Relaxed crystal structures

La12MgNi6 (Im-3), relaxed in r2SCAN+rVV10:
{"group": "Im-3", "cell": {"a": 10.177}, "sites": [["La", "24g", 0, 0.1845, 0.3118], ["Mg", "2a", 0, 0, 0], ["Ni", "12e", 0.1254, 0, 0.5]]}

Sc12Ni6Al (Im-3), relaxed in r2SCAN+rVV10:
{"group": "Im-3", "cell": {"a": 8.953}, "sites": [["Sc", "24g", 0, 0.1889, 0.2959], ["Ni", "12e", 0.1295, 0, 0.5], ["Al", "2a", 0, 0, 0]]}

Pr12Ni6Bi (Im-3), relaxed in r2SCAN+rVV10:
{"group": "Im-3", "cell": {"a": 10.109}, "sites": [["Pr", "24g", 0, 0.188, 0.3091], ["Ni", "12e", 0.1192, 0, 0.5], ["Bi", "2a", 0, 0, 0]]}

Y12Ni6Pb (Im-3), relaxed in r2SCAN+rVV10:
{"group": "Im-3", "cell": {"a": 9.708}, "sites": [["Y", "24g", 0, 0.1896, 0.3047], ["Ni", "12e", 0.1202, 0, 0.5], ["Pb", "2a", 0, 0, 0]]}

La12Ni6Pb (Im-3), relaxed in r2SCAN+rVV10:
{"group": "Im-3", "cell": {"a": 10.179}, "sites": [["La", "24g", 0, 0.1823, 0.3118], ["Ni", "12e", 0.1248, 0, 0.5], ["Pb", "2a", 0, 0, 0]]}

La12Ni6Hg (Im-3), relaxed in r2SCAN+rVV10:
{"group": "Im-3", "cell": {"a": 10.099}, "sites": [["La", "24g", 0, 0.183, 0.3086], ["Ni", "12e", 0.127, 0, 0.5], ["Hg", "2a", 0, 0, 0]]}

Y12Ni6In (Im-3), relaxed in r2SCAN+rVV10:
{"group": "Im-3", "cell": {"a": 9.689}, "sites": [["Y", "24g", 0, 0.1887, 0.3028], ["Ni", "12e", 0.1203, 0, 0.5], ["In", "2a", 0, 0, 0]]}

Pr12Ni6Cd (Im-3), relaxed in r2SCAN+rVV10:
{"group": "Im-3", "cell": {"a": 10.042}, "sites": [["Pr", "24g", 0, 0.1865, 0.306], ["Ni", "12e", 0.1202, 0, 0.5], ["Cd", "2a", 0, 0, 0]]}

Pr12Ni6Sb (Im-3), relaxed in r2SCAN+rVV10:
{"group": "Im-3", "cell": {"a": 10.076}, "sites": [["Pr", "24g", 0, 0.1874, 0.3079], ["Ni", "12e", 0.1197, 0, 0.5], ["Sb", "2a", 0, 0, 0]]}

CaLa12Ni6 (Im-3), relaxed in r2SCAN+rVV10:
{"group": "Im-3", "cell": {"a": 10.316}, "sites": [["Ca", "2a", 0, 0, 0], ["La", "24g", 0, 0.1876, 0.318], ["Ni", "12e", 0.1222, 0, 0.5]]}

Sc12Ni6Te (Im-3), relaxed in r2SCAN+rVV10:
{"group": "Im-3", "cell": {"a": 9.004}, "sites": [["Sc", "24g", 0, 0.19, 0.3028], ["Ni", "12e", 0.1319, 0, 0.5], ["Te", "2a", 0, 0, 0]]}
